Relaxed point defects in In4As3P (P-43m)

Each is one defect in a periodic cell, named by the atoms that it adds and removes. Nearby atoms may have rearranged, and its site needn't be the most stable one. Unless it was free, the lattice is the bulk crystal's, which may come from another functional.

One In vacancy (As24In31P8, net moment 0.7 μB), relaxed in r2SCAN+rVV10:
63
Lattice="12.0639 0 0 0 12.0639 0 0 0 12.0639" pbc="T T T"
P 0.176 0.043 0.042
P 6.119 0.015 0.014
P 0.029 6.03 0.026
P 5.989 5.983 0.044
As 9.088 9.09 0.049
As 2.937 2.844 0.053
As 9.208 3.095 0.153
In 4.591 10.581 1.427
As 1.38 1.512 1.511
In 7.605 1.51 1.51
In 4.455 4.506 1.544
In 1.535 7.492 1.498
In 7.5 7.524 1.488
In 10.637 10.649 1.542
In 10.842 4.555 1.762
As 2.937 0.053 2.843
As 6.039 3.009 3.008
As 9.043 6.046 3.036
As 0 9.017 3.013
As 6.014 9.065 3.047
As 9.208 0.154 3.095
As 2.834 5.869 3.096
In 0.878 4.256 4.256
In 4.455 1.544 4.506
In 4.468 7.443 4.515
In 1.452 10.608 4.499
In 7.558 10.666 4.53
In 10.843 1.763 4.554
In 7.504 4.559 4.558
In 10.532 7.55 4.591
As 2.834 3.097 5.869
P 0.028 0.027 6.03
P 5.99 0.044 5.983
As 9.043 3.036 6.046
P 5.998 6.031 6.031
P 12.007 6.003 6.002
As 2.996 9.054 5.986
As 9.019 9.105 6.063
In 4.469 4.515 7.443
In 1.535 1.499 7.492
In 7.5 1.488 7.523
In 10.532 4.591 7.55
In 1.471 7.473 7.472
In 7.494 7.517 7.516
In 4.568 10.558 7.465
In 10.591 10.621 7.526
As 0 3.014 9.017
As 0.009 9.042 9.042
As 3.061 12.055 9.013
As 9.088 0.049 9.09
As 6.014 3.047 9.064
As 2.996 5.987 9.053
As 9.018 6.063 9.105
As 6.033 9.056 9.055
In 1.563 10.547 10.546
In 4.591 1.428 10.581
In 10.637 1.543 10.648
In 1.452 4.5 10.607
In 4.568 7.466 10.557
In 10.591 7.527 10.621
In 7.563 10.573 10.573
In 7.558 4.53 10.665
As 3.061 9.013 12.055
